Relaxed structures: R-3m Ti5Al2C3(0001) on Fm-3m TaN(100)

8 cells of Ti5Al2C3(0001) on 7 of TaN(100), with [1-210] along [011]; the film is strained by +2.4% and +1.4% in the plane and −1.0% along its normal. The learned potential PET-MAD placed the film on the substrate, for up to three pairs of terminations. DFT then relaxed up to 6 Å on each side of the interface, with the rest of the substrate held and the rest of the film rigid, and the same atoms of each slab alone.

The interface (16 Al, 24 C, 42 N, 42 Ta and 40 Ti atoms), relaxed in r2SCAN+rVV10:
164
Lattice="3.1032 0 0 0 21.7221 0 0 0 40.96" pbc="T T F"
N 2.826 3.003 6.757
N 2.826 6.106 6.757
N 2.826 9.209 6.757
N 2.826 12.312 6.757
N 2.826 15.415 6.757
N 2.826 18.518 6.757
N 2.826 21.622 6.757
Ta 1.272 1.448 7.118
Ta 1.272 4.551 7.118
Ta 1.272 7.654 7.118
Ta 1.272 10.757 7.118
Ta 1.272 13.86 7.118
Ta 1.272 16.963 7.118
Ta 1.272 20.067 7.118
Ta 2.865 3.025 9.044
Ta 2.865 6.128 9.044
Ta 2.865 9.231 9.044
Ta 2.865 12.334 9.044
Ta 2.865 15.437 9.044
Ta 2.865 18.54 9.044
Ta 2.865 21.644 9.044
N 1.314 1.476 9.295
N 1.314 4.58 9.295
N 1.314 7.683 9.295
N 1.314 10.786 9.295
N 1.314 13.889 9.295
N 1.314 16.992 9.295
N 1.314 20.095 9.295
N 2.802 3.011 11.298
N 2.802 6.114 11.298
N 2.802 9.217 11.298
N 2.802 12.32 11.298
N 2.802 15.423 11.298
N 2.802 18.526 11.298
N 2.802 21.629 11.298
Ta 1.259 1.462 11.51
Ta 1.259 4.565 11.51
Ta 1.259 7.668 11.51
Ta 1.259 10.771 11.51
Ta 1.259 13.874 11.51
Ta 1.259 16.978 11.51
Ta 1.259 20.081 11.51
Ta 0.004 0.03 13.481
Ta 0.003 3.127 13.488
Ta 3.068 6.258 13.521
Ta 3.042 9.344 13.531
Ta 3.033 12.418 13.524
Ta 3.048 15.56 13.473
Ta 3.071 18.636 13.501
N 1.54 1.576 13.793
N 1.521 4.706 13.797
N 1.501 7.799 13.811
N 1.486 10.888 13.83
N 1.489 13.968 13.753
N 1.508 17.103 13.788
N 1.521 20.192 13.754
N 3.021 15.543 15.569
N 3.026 3.072 15.703
N 3.021 9.323 15.698
N 3.032 0.021 15.751
N 3.029 6.294 15.83
N 3.025 12.374 15.838
N 3.034 18.582 15.779
Ta 1.484 20.179 15.939
Ta 1.469 1.555 16
Ta 1.477 4.591 15.956
Ta 1.461 14.097 15.955
Ta 1.46 16.983 16.035
Ta 1.463 7.838 16.194
Ta 1.457 10.8 16.157
Ta 3.06 2.871 17.988
Ta 3.067 5.808 18.035
Ta 3.039 12.888 18.035
Ta 3.049 18.797 17.993
Ta 3.063 21.63 18.035
Ta 3.041 15.807 18.143
N 1.487 11.371 18.2
N 1.501 7.324 18.276
N 1.499 17.274 18.331
N 1.513 1.401 18.364
Ta 1.52 9.367 18.652
N 1.499 4.343 18.867
N 1.495 20.062 19.032
N 1.49 14.085 19.139
Ti 1.505 1.271 20.504
Ti 3.058 4.141 20.543
Ti 1.507 6.791 20.474
Ti 1.495 12.159 20.5
Ti 1.497 17.499 20.501
Ti 3.05 14.719 20.603
Ti 3.052 20.268 20.575
Ti 3.056 9.402 20.817
C 3.055 2.231 21.567
C 3.05 18.437 21.61
C 1.504 4.97 21.677
C 3.055 7.599 21.696
C 1.502 10.362 21.738
C 3.049 12.993 21.683
C 1.498 15.742 21.664
C 1.5 21.225 21.673
Ti 3.053 0.383 22.895
Ti 1.502 3.11 22.892
Ti 3.054 5.812 22.908
Ti 1.499 13.937 22.942
Ti 3.05 16.647 22.901
Ti 1.5 19.367 22.914
Ti 1.502 8.488 23.005
Ti 3.051 11.266 22.956
C 1.501 1.29 24.207
C 3.053 3.993 24.21
C 1.501 6.705 24.238
C 3.052 9.423 24.238
C 1.5 12.147 24.235
C 3.051 14.852 24.226
C 1.5 17.569 24.209
C 3.052 20.286 24.209
Ti 3.052 2.185 25.279
Ti 1.5 4.9 25.279
Ti 3.052 7.615 25.279
Ti 1.5 10.331 25.279
Ti 3.052 13.046 25.279
Ti 1.5 15.761 25.279
Ti 3.052 18.477 25.279
Ti 1.5 21.192 25.279
Al 3.053 0.377 27.551
Al 1.501 3.092 27.551
Al 3.053 5.808 27.551
Al 1.501 8.523 27.551
Al 3.053 11.238 27.551
Al 1.501 13.954 27.551
Al 3.053 16.669 27.551
Al 1.501 19.384 27.551
Ti 3.057 2.183 29.784
Ti 1.505 4.898 29.784
Ti 3.057 7.614 29.784
Ti 1.505 10.329 29.784
Ti 3.057 13.044 29.784
Ti 1.505 15.759 29.784
Ti 3.057 18.475 29.784
Ti 1.505 21.19 29.784
C 1.505 1.278 30.914
C 3.057 3.993 30.914
C 1.505 6.708 30.914
C 3.057 9.424 30.914
C 1.505 12.139 30.914
C 3.057 14.854 30.914
C 1.505 17.569 30.914
C 3.057 20.285 30.914
Ti 3.057 0.373 32.058
Ti 1.505 3.088 32.058
Ti 3.057 5.803 32.058
Ti 1.505 8.519 32.058
Ti 3.057 11.234 32.058
Ti 1.505 13.949 32.058
Ti 3.057 16.664 32.058
Ti 1.505 19.38 32.058
Al 3.064 2.181 34.266
Al 1.512 4.896 34.266
Al 3.064 7.611 34.266
Al 1.512 10.326 34.266
Al 3.064 13.042 34.266
Al 1.512 15.757 34.266
Al 3.064 18.472 34.266
Al 1.512 21.187 34.266

The strained slab of R-3m Ti5Al2C3(0001) alone (16 Al, 24 C and 40 Ti atoms), relaxed in r2SCAN+rVV10:
80
Lattice="3.1032 0 0 0 21.7221 0 0 0 26.88" pbc="T T F"
Ti 1.346 1.191 6.609
Ti 2.897 3.906 6.609
Ti 1.346 6.622 6.609
Ti 2.897 9.337 6.609
Ti 1.346 12.052 6.609
Ti 2.897 14.767 6.609
Ti 1.346 17.483 6.609
Ti 2.897 20.198 6.609
C 2.897 2.098 7.596
C 1.346 4.813 7.596
C 2.897 7.528 7.596
C 1.346 10.244 7.596
C 2.897 12.959 7.596
C 1.346 15.674 7.596
C 2.897 18.389 7.596
C 1.346 21.105 7.596
Ti 2.897 0.287 8.924
Ti 1.346 3.002 8.924
Ti 2.897 5.717 8.924
Ti 1.346 8.432 8.924
Ti 2.897 11.148 8.924
Ti 1.346 13.863 8.924
Ti 2.897 16.578 8.924
Ti 1.346 19.294 8.924
C 1.346 1.192 10.193
C 2.897 3.907 10.193
C 1.346 6.622 10.193
C 2.897 9.337 10.193
C 1.346 12.053 10.193
C 2.897 14.768 10.193
C 1.346 17.483 10.193
C 2.897 20.198 10.193
Ti 2.897 2.098 11.249
Ti 1.346 4.813 11.249
Ti 2.897 7.528 11.249
Ti 1.346 10.244 11.249
Ti 2.897 12.959 11.249
Ti 1.346 15.674 11.249
Ti 2.897 18.389 11.249
Ti 1.346 21.105 11.249
Al 2.898 0.29 13.52
Al 1.347 3.005 13.52
Al 2.898 5.721 13.52
Al 1.347 8.436 13.52
Al 2.898 11.151 13.52
Al 1.347 13.866 13.52
Al 2.898 16.582 13.52
Al 1.347 19.297 13.52
Ti 2.902 2.096 15.754
Ti 1.351 4.811 15.754
Ti 2.902 7.527 15.754
Ti 1.351 10.242 15.754
Ti 2.902 12.957 15.754
Ti 1.351 15.672 15.754
Ti 2.902 18.387 15.754
Ti 1.351 21.103 15.754
C 1.351 1.191 16.884
C 2.902 3.906 16.884
C 1.351 6.621 16.884
C 2.902 9.336 16.884
C 1.351 12.052 16.884
C 2.902 14.767 16.884
C 1.351 17.482 16.884
C 2.902 20.197 16.884
Ti 2.902 0.286 18.028
Ti 1.351 3.001 18.028
Ti 2.902 5.716 18.028
Ti 1.351 8.431 18.028
Ti 2.902 11.147 18.028
Ti 1.351 13.862 18.028
Ti 2.902 16.577 18.028
Ti 1.351 19.292 18.028
Al 2.909 2.093 20.235
Al 1.357 4.809 20.235
Al 2.909 7.524 20.235
Al 1.357 10.239 20.235
Al 2.909 12.954 20.235
Al 1.357 15.67 20.235
Al 2.909 18.385 20.235
Al 1.357 21.1 20.235
